Relaxed crystal structures

K5AuAs2 (P63/mmc), relaxed in PBE:
{"group": "P6_3/mmc", "cell": {"a": 5.799, "c": 19.484}, "sites": [["K", "2c", "1/3", "2/3", 0.25], ["K", "4e", 0, 0, 0.1455], ["K", "4f", "1/3", "2/3", 0.0492], ["Au", "2d", "1/3", "2/3", 0.75], ["As", "4f", "1/3", "2/3", 0.6211]]}

K2PdAs2 (Cmcm), relaxed in PBE:
{"group": "Cmcm", "cell": {"a": 10.347, "b": 8.306, "c": 6.513}, "sites": [["K", "8g", 0.2987, 0.0722, 0.25], ["Pd", "4c", 0, -0.039, 0.25], ["As", "8f", 0, 0.2297, 0.0572]]}

K2PdAs2 (Cmcm), relaxed in PBE:
{"group": "Cmcm", "cell": {"a": 6.567, "b": 14.617, "c": 6.086}, "sites": [["K", "4c", 0, 0.7941, 0.25], ["K", "4c", 0, 0.4216, 0.25], ["Pd", "4a", 0, 0, 0], ["As", "8g", 0.1852, 0.1109, 0.25]]}

K2NiAs2 (Cmcm), relaxed in PBE:
{"group": "Cmcm", "cell": {"a": 6.67, "b": 14.141, "c": 5.79}, "sites": [["K", "4c", 0, 0.792, 0.25], ["K", "4c", 0, 0.4123, 0.25], ["Ni", "4a", 0, 0, 0], ["As", "8g", 0.1836, 0.1005, 0.25]]}

K2PtAs2 (Cmcm), relaxed in PBE:
{"group": "Cmcm", "cell": {"a": 6.498, "b": 14.509, "c": 6.179}, "sites": [["K", "4c", 0, 0.7959, 0.25], ["K", "4c", 0, 0.4221, 0.25], ["Pt", "4a", 0, 0, 0], ["As", "8g", 0.1888, 0.1097, 0.25]]}

KZnAs (P63/mmc), relaxed in PBE:
{"group": "P6_3/mmc", "cell": {"a": 4.262, "c": 10.414}, "sites": [["K", "2a", 0, 0, 0], ["Zn", "2c", "1/3", "2/3", 0.25], ["As", "2d", "1/3", "2/3", 0.75]]}

KSnAs (P63mc), relaxed in PBE:
{"group": "P6_3mc", "cell": {"a": 4.171, "c": 13.14}, "sites": [["K", "2a", 0, 0, 0], ["As", "2b", "1/3", "2/3", 0.1744], ["Sn", "2b", "1/3", "2/3", 0.7766]]}

K2NaInAs2 (Ibam), relaxed in PBE:
{"group": "Ibam", "cell": {"a": 6.828, "b": 15.521, "c": 6.863}, "sites": [["K", "8j", 0.257, 0.1754, 0], ["Na", "4b", 0.5, 0, 0.25], ["In", "4a", 0, 0, 0.25], ["As", "8j", 0.2178, 0.8985, 0]]}

K2TiAs2 (Ibam), relaxed in PBE:
{"group": "Ibam", "cell": {"a": 7.279, "b": 13.488, "c": 6.548}, "sites": [["K", "8j", 0.3468, 0.151, 0], ["Ti", "4a", 0, 0, 0.25], ["As", "8j", 0.1819, 0.9018, 0]]}
